Relaxed structures from a DFT study of In on Ru's site at the basal ⟨a⟩ edge dislocation in Ru (P63/mmc)

They can include metastable forms and reference structures, such as a clean host or a free molecule. Learned potentials proposed many of the starting structures, and made any amorphous part.

The defect in the dipole's cell (InRu743), relaxed in PBEsol with the first 500 atoms held:
744
Lattice="41.8698 0 0 0.0729 25.5336 2.3305 0 0 9.3219" pbc="T T T"
Ru 9.901 5.577 0.554
Ru 15.733 1.311 0.733
Ru 7.262 1.406 0.698
Ru 10.095 1.443 0.69
Ru 12.938 1.419 0.696
Ru 16.022 5.474 0.738
Ru 13.245 5.621 0.669
Ru 26.88 0.746 0.822
Ru 29.653 0.678 0.839
Ru 24.102 0.865 0.804
Ru 21.319 1.009 0.784
Ru 18.534 1.159 0.763
Ru 26.981 4.971 0.786
Ru 24.264 5.072 0.781
Ru 21.541 5.201 0.775
Ru 18.815 5.339 0.767
Ru 8.628 3.496 1.405
Ru 11.547 3.532 1.365
Ru 31.076 15.544 1.428
Ru 28.512 15.559 1.446
Ru 20.036 3.173 1.536
Ru 17.249 3.324 1.504
Ru 14.428 3.473 1.461
Ru 25.691 7.139 1.548
Ru 28.376 7.061 1.546
Ru 28.44 11.312 1.517
Ru 25.809 11.398 1.529
Ru 23.187 11.537 1.545
Ru 25.926 15.669 1.498
Ru 23.345 15.846 1.531
Ru 28.304 2.821 1.577
Ru 25.554 2.906 1.566
Ru 22.799 3.031 1.552
Ru 23.013 7.254 1.551
Ru 20.35 7.39 1.56
Ru 17.712 7.539 1.58
Ru 15.136 7.723 1.636
Ru 20.576 11.691 1.563
Ru 17.971 11.848 1.583
Ru 15.368 11.998 1.605
Ru 7.533 12.089 1.621
Ru 10.146 12.115 1.636
Ru 12.755 12.094 1.623
Ru 20.738 16.004 1.55
Ru 18.112 16.15 1.561
Ru 4.835 16.262 1.568
Ru 7.493 16.35 1.574
Ru 15.468 16.273 1.569
Ru 10.153 16.38 1.577
Ru 12.812 16.356 1.575
Ru 12.62 7.874 1.74
Ru 10.159 7.818 1.769
Ru 11.422 5.6 2.842
Ru 8.68 5.588 2.918
Ru 28.592 17.646 2.932
Ru 31.086 17.719 2.886
Ru 33.555 17.657 2.933
Ru 8.665 1.425 3.028
Ru 11.523 1.447 3.008
Ru 14.332 1.374 3.049
Ru 28.467 13.443 3.032
Ru 26.085 17.808 3.018
Ru 36.075 17.835 3.034
Ru 25.491 0.802 3.143
Ru 22.711 0.936 3.125
Ru 19.927 1.083 3.104
Ru 17.135 1.235 3.081
Ru 28.34 4.937 3.118
Ru 25.622 5.018 3.114
Ru 22.904 5.135 3.109
Ru 20.179 5.269 3.102
Ru 17.424 5.408 3.087
Ru 14.637 5.551 3.055
Ru 28.409 9.181 3.082
Ru 25.753 9.265 3.088
Ru 23.11 9.389 3.096
Ru 20.483 9.535 3.108
Ru 17.877 9.694 3.126
Ru 25.853 13.541 3.052
Ru 23.251 13.691 3.074
Ru 20.646 13.848 3.094
Ru 18.035 14.002 3.112
Ru 15.413 14.139 3.127
Ru 7.516 14.218 3.138
Ru 12.781 14.225 3.141
Ru 10.149 14.255 3.145
Ru 23.505 17.998 3.076
Ru 38.666 18.003 3.083
Ru 20.871 18.149 3.099
Ru 41.309 18.143 3.099
Ru 2.106 18.274 3.105
Ru 18.208 18.285 3.106
Ru 4.784 18.389 3.108
Ru 15.529 18.399 3.109
Ru 7.47 18.469 3.11
Ru 10.157 18.503 3.111
Ru 12.845 18.476 3.11
Ru 23.964 22.217 3.147
Ru 21.185 22.365 3.122
Ru 1.918 22.499 3.104
Ru 18.419 22.509 3.104
Ru 4.67 22.621 3.091
Ru 15.664 22.633 3.09
Ru 7.418 22.709 3.08
Ru 10.166 22.745 3.076
Ru 12.916 22.717 3.08
Ru 28.269 0.706 3.165
Ru 15.295 9.866 3.158
Ru 7.577 9.971 3.202
Ru 10.145 9.992 3.228
Ru 12.716 9.982 3.209
Ru 26.804 22.048 3.212
Ru 35.439 22.073 3.187
Ru 29.651 22.044 3.258
Ru 32.563 22.01 3.283
Ru 10.095 3.496 3.707
Ru 12.965 3.523 3.729
Ru 15.847 3.402 3.819
Ru 7.219 3.535 3.766
Ru 29.798 15.538 3.765
Ru 32.359 15.541 3.765
Ru 27.219 15.601 3.803
Ru 24.638 15.758 3.849
Ru 6.004 24.78 3.836
Ru 14.339 24.794 3.835
Ru 8.776 24.852 3.818
Ru 11.563 24.857 3.816
Ru 26.929 2.857 3.902
Ru 24.178 2.965 3.89
Ru 21.42 3.101 3.875
Ru 18.645 3.248 3.851
Ru 27.032 7.095 3.877
Ru 24.351 7.192 3.88
Ru 21.679 7.32 3.885
Ru 19.028 7.463 3.896
Ru 16.419 7.627 3.931
Ru 27.124 11.348 3.852
Ru 24.496 11.463 3.868
Ru 21.881 11.614 3.884
Ru 19.273 11.769 3.903
Ru 16.671 11.926 3.925
Ru 14.065 12.057 3.946
Ru 22.046 15.927 3.871
Ru 19.427 16.079 3.886
Ru 3.511 16.205 3.895
Ru 16.792 16.215 3.895
Ru 6.163 16.311 3.901
Ru 14.141 16.321 3.902
Ru 8.823 16.374 3.906
Ru 11.482 16.376 3.906
Ru 25.163 20.055 3.914
Ru 37.018 20.067 3.911
Ru 22.414 20.2 3.89
Ru 39.795 20.197 3.889
Ru 0.649 20.329 3.881
Ru 19.677 20.339 3.882
Ru 3.369 20.455 3.876
Ru 16.955 20.466 3.876
Ru 6.086 20.557 3.871
Ru 8.803 20.618 3.868
Ru 11.521 20.618 3.868
Ru 14.239 20.567 3.871
Ru 25.485 24.225 3.919
Ru 22.684 24.381 3.895
Ru 19.899 24.53 3.872
Ru 17.116 24.674 3.852
Ru 13.884 7.835 4.021
Ru 8.841 12.116 3.961
Ru 11.449 12.112 3.962
Ru 34.244 19.921 3.964
Ru 28.156 19.956 4.011
Ru 28.278 24.123 3.964
Ru 31.118 24.094 3.968
Ru 8.9 7.882 4.086
Ru 11.399 7.853 4.086
Ru 30.942 19.965 4.109
Ru 10.269 5.571 5.209
Ru 29.826 17.681 5.232
Ru 32.326 17.655 5.23
Ru 13.051 5.58 5.301
Ru 27.34 17.704 5.299
Ru 34.816 17.721 5.333
Ru 21.319 1.009 5.445
Ru 18.533 1.158 5.423
Ru 15.732 1.314 5.398
Ru 7.263 1.408 5.362
Ru 10.099 1.441 5.35
Ru 12.938 1.415 5.354
Ru 26.981 4.971 5.446
Ru 24.264 5.072 5.442
Ru 21.542 5.2 5.436
Ru 18.805 5.34 5.428
Ru 16.055 5.485 5.403
Ru 27.08 9.217 5.416
Ru 24.429 9.324 5.422
Ru 21.794 9.461 5.431
Ru 19.177 9.613 5.447
Ru 29.773 13.424 5.356
Ru 27.157 13.481 5.372
Ru 24.552 13.614 5.393
Ru 21.949 13.77 5.415
Ru 19.341 13.926 5.434
Ru 24.804 17.913 5.388
Ru 37.364 17.922 5.394
Ru 22.193 18.076 5.422
Ru 39.986 18.074 5.423
Ru 0.77 18.21 5.434
Ru 19.542 18.219 5.433
Ru 3.444 18.335 5.437
Ru 16.87 18.346 5.438
Ru 6.126 18.435 5.439
Ru 14.188 18.442 5.44
Ru 8.813 18.493 5.441
Ru 11.502 18.498 5.441
Ru 0.54 22.431 5.442
Ru 19.799 22.439 5.442
Ru 3.295 22.563 5.428
Ru 17.041 22.574 5.428
Ru 6.044 22.671 5.416
Ru 8.793 22.734 5.408
Ru 11.54 22.739 5.406
Ru 14.29 22.681 5.415
Ru 26.879 0.745 5.482
Ru 29.655 0.68 5.501
Ru 24.102 0.865 5.465
Ru 16.585 9.782 5.469
Ru 14.003 9.938 5.516
Ru 16.725 14.076 5.45
Ru 6.198 14.183 5.463
Ru 8.833 14.246 5.474
Ru 14.098 14.19 5.466
Ru 11.465 14.251 5.474
Ru 25.371 22.137 5.498
Ru 36.843 22.145 5.501
Ru 22.573 22.291 5.466
Ru 8.864 9.995 5.552
Ru 11.425 9.997 5.553
Ru 28.251 22.013 5.587
Ru 31.119 22.04 5.611
Ru 33.997 21.997 5.553
Ru 8.654 3.524 6.037
Ru 11.563 3.492 6.06
Ru 14.411 3.491 6.104
Ru 31.078 15.544 6.089
Ru 28.507 15.555 6.109
Ru 10.173 24.868 6.145
Ru 28.303 2.821 6.237
Ru 25.555 2.905 6.227
Ru 22.8 3.03 6.213
Ru 20.034 3.174 6.195
Ru 17.253 3.323 6.17
Ru 25.691 7.139 6.209
Ru 28.375 7.061 6.207
Ru 23.013 7.254 6.212
Ru 20.35 7.39 6.219
Ru 17.717 7.541 6.242
Ru 28.44 11.312 6.177
Ru 25.809 11.4 6.19
Ru 23.187 11.538 6.206
Ru 20.576 11.691 6.224
Ru 17.971 11.849 6.244
Ru 25.928 15.674 6.16
Ru 23.345 15.846 6.192
Ru 20.739 16.005 6.21
Ru 18.112 16.15 6.222
Ru 4.835 16.262 6.229
Ru 7.493 16.349 6.235
Ru 15.468 16.273 6.23
Ru 10.152 16.38 6.238
Ru 12.812 16.356 6.235
Ru 23.795 20.131 6.23
Ru 38.414 20.13 6.224
Ru 21.04 20.27 6.215
Ru 41.158 20.264 6.215
Ru 2.01 20.394 6.209
Ru 18.316 20.404 6.209
Ru 4.727 20.509 6.204
Ru 15.597 20.52 6.204
Ru 7.445 20.594 6.2
Ru 10.162 20.626 6.198
Ru 12.879 20.6 6.2
Ru 24.083 24.305 6.236
Ru 21.291 24.456 6.213
Ru 18.507 24.604 6.193
Ru 4.617 24.726 6.174
Ru 15.727 24.736 6.174
Ru 7.388 24.823 6.159
Ru 12.949 24.831 6.153
Ru 15.139 7.734 6.302
Ru 15.369 11.998 6.266
Ru 7.533 12.088 6.28
Ru 10.145 12.115 6.297
Ru 12.755 12.094 6.286
Ru 26.579 19.988 6.261
Ru 35.618 19.996 6.271
Ru 29.694 24.09 6.309
Ru 32.552 24.109 6.29
Ru 26.886 24.164 6.268
Ru 10.139 7.82 6.431
Ru 12.633 7.89 6.387
Ru 32.526 19.946 6.404
Ru 29.79 19.934 6.478
Ru 8.727 5.606 7.514
Ru 31.066 17.72 7.548
Ru 11.46 5.591 7.553
Ru 33.562 17.645 7.607
Ru 28.604 17.662 7.579
Ru 17.135 1.237 7.741
Ru 8.673 1.441 7.674
Ru 11.529 1.432 7.689
Ru 14.325 1.382 7.705
Ru 14.614 5.551 7.693
Ru 28.409 9.181 7.743
Ru 25.753 9.266 7.749
Ru 28.466 13.443 7.695
Ru 25.854 13.541 7.713
Ru 23.251 13.691 7.735
Ru 26.087 17.817 7.684
Ru 36.074 17.832 7.694
Ru 23.509 18.001 7.739
Ru 38.669 18.001 7.742
Ru 7.418 22.709 7.742
Ru 10.167 22.744 7.737
Ru 12.915 22.716 7.74
Ru 28.265 0.705 7.822
Ru 25.493 0.8 7.807
Ru 22.712 0.935 7.785
Ru 19.926 1.083 7.765
Ru 28.34 4.937 7.779
Ru 25.622 5.018 7.775
Ru 22.904 5.135 7.77
Ru 20.178 5.269 7.763
Ru 17.427 5.41 7.752
Ru 23.109 9.389 7.757
Ru 20.483 9.535 7.768
Ru 17.878 9.694 7.788
Ru 15.296 9.871 7.82
Ru 20.646 13.849 7.755
Ru 18.035 14.002 7.772
Ru 15.413 14.14 7.789
Ru 7.516 14.219 7.8
Ru 12.781 14.225 7.801
Ru 10.149 14.255 7.806
Ru 20.871 18.149 7.758
Ru 41.309 18.143 7.761
Ru 2.105 18.275 7.767
Ru 18.207 18.285 7.767
Ru 4.785 18.389 7.769
Ru 15.53 18.399 7.77
Ru 7.469 18.47 7.771
Ru 10.158 18.503 7.772
Ru 12.845 18.476 7.771
Ru 23.968 22.215 7.813
Ru 21.182 22.366 7.782
Ru 1.919 22.499 7.765
Ru 18.419 22.508 7.765
Ru 4.671 22.622 7.751
Ru 15.664 22.633 7.752
Ru 7.572 9.978 7.861
Ru 10.147 9.992 7.889
Ru 12.711 9.979 7.872
Ru 32.588 22.04 7.914
Ru 26.789 22.065 7.855
Ru 35.429 22.061 7.863
Ru 29.669 22.006 7.952
Ru 7.233 3.523 8.403
Ru 10.09 3.501 8.373
Ru 12.978 3.547 8.415
Ru 29.799 15.545 8.422
Ru 32.359 15.534 8.429
Ru 21.419 3.101 8.536
Ru 18.647 3.249 8.515
Ru 15.836 3.402 8.469
Ru 27.032 7.094 8.539
Ru 24.351 7.193 8.541
Ru 21.679 7.32 8.545
Ru 27.124 11.346 8.514
Ru 24.496 11.464 8.529
Ru 21.881 11.613 8.545
Ru 27.218 15.601 8.463
Ru 24.641 15.761 8.508
Ru 22.045 15.927 8.533
Ru 19.428 16.078 8.547
Ru 39.789 20.197 8.549
Ru 0.649 20.33 8.542
Ru 19.678 20.338 8.543
Ru 3.37 20.455 8.537
Ru 16.956 20.466 8.537
Ru 6.086 20.557 8.532
Ru 8.803 20.615 8.529
Ru 11.521 20.622 8.529
Ru 14.238 20.566 8.532
Ru 19.899 24.531 8.533
Ru 17.116 24.675 8.513
Ru 6.003 24.781 8.498
Ru 8.778 24.85 8.479
Ru 14.338 24.793 8.495
Ru 11.565 24.858 8.479
Ru 26.929 2.857 8.563
Ru 24.178 2.964 8.551
Ru 19.03 7.463 8.559
Ru 16.42 7.631 8.595
Ru 19.273 11.769 8.564
Ru 16.671 11.928 8.587
Ru 8.841 12.112 8.62
Ru 11.449 12.118 8.625
Ru 14.064 12.053 8.607
Ru 3.511 16.204 8.556
Ru 16.792 16.216 8.557
Ru 6.163 16.312 8.562
Ru 14.141 16.32 8.564
Ru 8.823 16.373 8.567
Ru 11.483 16.377 8.567
Ru 27.972 19.916 8.646
Ru 34.109 19.956 8.64
Ru 25.195 20.064 8.578
Ru 37.046 20.061 8.569
Ru 22.405 20.2 8.551
Ru 28.279 24.119 8.621
Ru 31.122 24.092 8.628
Ru 25.484 24.228 8.584
Ru 22.684 24.38 8.554
Ru 13.888 7.837 8.66
Ru 8.905 7.877 8.739
Ru 11.405 7.865 8.753
Ru 31.312 19.96 8.766
Ru 29.821 17.669 9.887
Ru 32.321 17.66 9.899
Ru 29.773 13.418 10.015
Ru 27.158 13.485 10.033
Ru 27.336 17.702 9.981
Ru 34.813 17.72 9.978
Ru 24.803 17.91 10.046
Ru 27.08 9.218 10.076
Ru 24.429 9.323 10.083
Ru 21.794 9.461 10.093
Ru 19.177 9.613 10.107
Ru 16.581 9.779 10.133
Ru 24.551 13.611 10.053
Ru 21.949 13.771 10.076
Ru 19.341 13.926 10.095
Ru 16.725 14.075 10.112
Ru 6.198 14.181 10.124
Ru 8.833 14.248 10.134
Ru 11.465 14.249 10.136
Ru 14.098 14.192 10.126
Ru 37.364 17.924 10.055
Ru 22.192 18.076 10.081
Ru 39.985 18.074 10.086
Ru 0.77 18.21 10.094
Ru 19.542 18.219 10.095
Ru 3.444 18.335 10.098
Ru 16.87 18.346 10.099
Ru 6.126 18.434 10.101
Ru 14.188 18.444 10.101
Ru 8.813 18.495 10.102
Ru 11.502 18.497 10.102
Ru 22.571 22.291 10.124
Ru 0.54 22.431 10.102
Ru 19.8 22.439 10.104
Ru 3.295 22.563 10.089
Ru 17.041 22.575 10.089
Ru 6.044 22.671 10.077
Ru 8.793 22.735 10.068
Ru 11.541 22.739 10.069
Ru 14.289 22.68 10.076
Ru 14.004 9.938 10.177
Ru 8.863 10.001 10.21
Ru 11.424 9.991 10.218
Ru 28.238 21.991 10.223
Ru 33.982 22.011 10.238
Ru 25.381 22.137 10.17
Ru 36.852 22.145 10.153
Ru 31.124 22.035 10.268
Ru 4.617 24.724 10.837
Ru 15.725 24.739 10.833
Ru 7.392 24.823 10.816
Ru 12.953 24.833 10.817
Ru 10.167 24.869 10.807
Ru 26.602 19.988 10.945
Ru 35.639 19.993 10.914
Ru 23.791 20.129 10.887
Ru 38.411 20.131 10.888
Ru 21.041 20.27 10.877
Ru 41.159 20.264 10.876
Ru 2.01 20.394 10.87
Ru 18.316 20.404 10.87
Ru 4.728 20.509 10.865
Ru 15.597 20.52 10.865
Ru 7.445 20.593 10.861
Ru 10.162 20.626 10.859
Ru 12.88 20.6 10.861
Ru 26.892 24.157 10.934
Ru 24.082 24.303 10.898
Ru 21.292 24.456 10.874
Ru 18.506 24.604 10.854
Ru 29.687 24.105 10.951
Ru 32.544 24.093 10.967
Ru 29.75 19.946 11.086
Ru 32.478 19.928 11.131
Ru 4.473 1.298 0.74
Ru 4.177 5.471 0.748
Ru 7.105 5.578 0.681
Ru 32.439 0.683 0.838
Ru 35.211 0.748 0.819
Ru 37.987 0.86 0.804
Ru 40.77 1.001 0.786
Ru 1.681 1.147 0.762
Ru 29.697 4.915 0.788
Ru 32.412 4.919 0.787
Ru 35.129 4.974 0.783
Ru 37.843 5.063 0.785
Ru 40.577 5.19 0.78
Ru 1.434 5.333 0.765
Ru 0.197 3.164 1.537
Ru 2.967 3.311 1.513
Ru 5.79 3.47 1.456
Ru 31.061 7.032 1.545
Ru 33.744 7.064 1.546
Ru 39.115 7.256 1.547
Ru 31.071 11.28 1.511
Ru 33.703 11.316 1.517
Ru 36.335 11.41 1.53
Ru 38.962 11.545 1.547
Ru 33.65 15.556 1.456
Ru 36.23 15.686 1.504
Ru 38.817 15.854 1.535
Ru 41.43 16 1.55
Ru 31.049 2.79 1.58
Ru 33.797 2.823 1.575
Ru 36.542 2.903 1.565
Ru 39.299 3.03 1.555
Ru 36.443 7.144 1.552
Ru 41.774 7.389 1.559
Ru 2.559 7.531 1.576
Ru 5.151 7.699 1.621
Ru 41.581 11.693 1.56
Ru 2.318 11.839 1.58
Ru 4.922 11.984 1.602
Ru 2.191 16.14 1.56
Ru 7.664 7.888 1.708
Ru 5.601 5.536 3.047
Ru 31.077 13.42 3.021
Ru 33.687 13.447 3.036
Ru 36.597 0.798 3.142
Ru 39.379 0.935 3.123
Ru 0.291 1.072 3.104
Ru 3.074 1.222 3.083
Ru 5.877 1.365 3.051
Ru 31.055 4.909 3.119
Ru 33.771 4.94 3.115
Ru 36.485 5.013 3.111
Ru 39.208 5.133 3.115
Ru 0.07 5.26 3.099
Ru 2.807 5.401 3.092
Ru 31.067 9.157 3.079
Ru 33.725 9.185 3.08
Ru 36.381 9.279 3.086
Ru 39.031 9.393 3.099
Ru 41.666 9.542 3.104
Ru 2.407 9.683 3.121
Ru 36.299 13.556 3.052
Ru 38.904 13.694 3.077
Ru 41.516 13.852 3.093
Ru 2.26 13.993 3.11
Ru 4.884 14.128 3.126
Ru 38.25 22.214 3.148
Ru 41.03 22.36 3.12
Ru 31.044 0.667 3.172
Ru 33.827 0.708 3.158
Ru 4.993 9.85 3.151
Ru 4.376 3.386 3.817
Ru 37.749 7.195 3.829
Ru 40.475 7.322 3.833
Ru 29.756 11.286 3.843
Ru 32.387 11.29 3.843
Ru 34.941 15.612 3.811
Ru 29.677 2.797 3.911
Ru 32.424 2.799 3.909
Ru 35.169 2.858 3.901
Ru 37.918 2.948 3.877
Ru 40.684 3.082 3.863
Ru 1.579 3.238 3.858
Ru 29.719 7.038 3.876
Ru 32.402 7.041 3.875
Ru 35.092 7.098 3.88
Ru 1.238 7.458 3.898
Ru 3.862 7.609 3.92
Ru 35.02 11.353 3.854
Ru 37.651 11.489 3.857
Ru 40.275 11.633 3.873
Ru 1.016 11.765 3.9
Ru 3.619 11.915 3.922
Ru 6.226 12.044 3.942
Ru 37.519 15.779 3.851
Ru 40.12 15.933 3.873
Ru 0.874 16.075 3.886
Ru 36.745 24.233 3.919
Ru 39.541 24.376 3.893
Ru 0.452 24.521 3.873
Ru 3.23 24.662 3.854
Ru 6.408 7.811 3.983
Ru 33.952 24.123 3.956
Ru 40.771 1.001 5.444
Ru 1.683 1.145 5.425
Ru 4.474 1.294 5.398
Ru 29.697 4.918 5.449
Ru 32.41 4.917 5.449
Ru 35.124 4.964 5.445
Ru 37.82 5.001 5.427
Ru 40.607 5.132 5.421
Ru 1.434 5.327 5.428
Ru 4.207 5.465 5.407
Ru 6.976 5.612 5.356
Ru 29.737 9.161 5.41
Ru 32.393 9.16 5.411
Ru 35.052 9.23 5.415
Ru 37.687 9.403 5.405
Ru 40.373 9.543 5.412
Ru 1.109 9.614 5.444
Ru 32.379 13.42 5.355
Ru 34.993 13.496 5.375
Ru 37.602 13.625 5.394
Ru 40.211 13.779 5.415
Ru 0.954 13.924 5.433
Ru 3.571 14.063 5.448
Ru 32.44 0.68 5.499
Ru 35.208 0.745 5.481
Ru 37.986 0.862 5.463
Ru 3.709 9.762 5.465
Ru 6.281 9.925 5.505
Ru 39.645 22.29 5.46
Ru 5.782 3.459 6.131
Ru 33.644 15.563 6.115
Ru 31.049 2.79 6.241
Ru 33.794 2.821 6.237
Ru 36.532 2.891 6.231
Ru 39.301 3.032 6.213
Ru 0.207 3.153 6.202
Ru 2.974 3.311 6.17
Ru 31.058 7.032 6.207
Ru 33.755 7.065 6.204
Ru 36.376 7.136 6.212
In 39.113 7.255 6.213
Ru 41.838 7.39 6.224
Ru 2.554 7.53 6.229
Ru 31.07 11.28 6.172
Ru 33.701 11.319 6.178
Ru 36.326 11.422 6.193
Ru 38.961 11.541 6.206
Ru 41.587 11.707 6.224
Ru 2.321 11.841 6.24
Ru 36.23 15.689 6.166
Ru 38.817 15.84 6.194
Ru 41.43 16.005 6.212
Ru 2.19 16.14 6.222
Ru 38.146 24.301 6.235
Ru 40.931 24.446 6.214
Ru 1.842 24.59 6.194
Ru 5.153 7.695 6.282
Ru 4.923 11.985 6.263
Ru 35.339 24.162 6.268
Ru 7.672 7.878 6.382
Ru 3.075 1.221 7.744
Ru 5.873 1.362 7.714
Ru 5.579 5.539 7.725
Ru 31.067 9.156 7.739
Ru 33.726 9.187 7.743
Ru 36.388 9.27 7.747
Ru 31.075 13.421 7.682
Ru 33.687 13.447 7.696
Ru 36.3 13.547 7.715
Ru 38.905 13.702 7.738
Ru 31.049 0.666 7.833
Ru 33.824 0.709 7.824
Ru 36.598 0.806 7.803
Ru 39.379 0.932 7.786
Ru 0.289 1.077 7.765
Ru 31.056 4.91 7.779
Ru 33.771 4.937 7.779
Ru 36.492 5.018 7.774
Ru 39.212 5.067 7.805
Ru 0.059 5.266 7.764
Ru 2.812 5.399 7.752
Ru 39.03 9.472 7.787
Ru 41.661 9.532 7.766
Ru 2.407 9.687 7.784
Ru 4.993 9.846 7.811
Ru 41.514 13.843 7.757
Ru 2.26 13.993 7.772
Ru 4.884 14.128 7.787
Ru 38.255 22.217 7.805
Ru 41.028 22.356 7.781
Ru 40.69 3.083 8.544
Ru 1.577 3.241 8.515
Ru 4.368 3.387 8.487
Ru 29.718 7.039 8.538
Ru 32.403 7.04 8.537
Ru 35.089 7.099 8.535
Ru 1.243 7.458 8.548
Ru 29.756 11.287 8.504
Ru 32.386 11.287 8.504
Ru 35.022 11.351 8.512
Ru 37.644 11.488 8.537
Ru 40.279 11.633 8.549
Ru 34.939 15.611 8.471
Ru 37.521 15.774 8.513
Ru 40.12 15.933 8.534
Ru 0.873 16.071 8.547
Ru 0.451 24.517 8.534
Ru 3.231 24.661 8.516
Ru 29.677 2.797 8.57
Ru 32.422 2.799 8.571
Ru 35.173 2.861 8.561
Ru 37.912 2.949 8.557
Ru 37.741 7.192 8.587
Ru 40.485 7.324 8.593
Ru 3.862 7.608 8.584
Ru 1.014 11.762 8.56
Ru 3.62 11.913 8.582
Ru 6.225 12.047 8.604
Ru 33.954 24.125 8.622
Ru 36.746 24.227 8.578
Ru 39.542 24.387 8.554
Ru 6.411 7.811 8.658
Ru 32.38 13.423 10.019
Ru 34.996 13.488 10.034
Ru 29.737 9.159 10.072
Ru 32.396 9.162 10.071
Ru 35.055 9.223 10.073
Ru 37.707 9.339 10.085
Ru 40.352 9.474 10.094
Ru 1.106 9.608 10.101
Ru 3.704 9.763 10.125
Ru 37.603 13.627 10.058
Ru 40.21 13.778 10.079
Ru 0.953 13.921 10.094
Ru 3.57 14.063 10.11
Ru 39.642 22.286 10.123
Ru 6.284 9.923 10.167
Ru 35.345 24.166 10.925
Ru 38.145 24.302 10.895
Ru 40.931 24.446 10.874
Ru 1.841 24.592 10.854
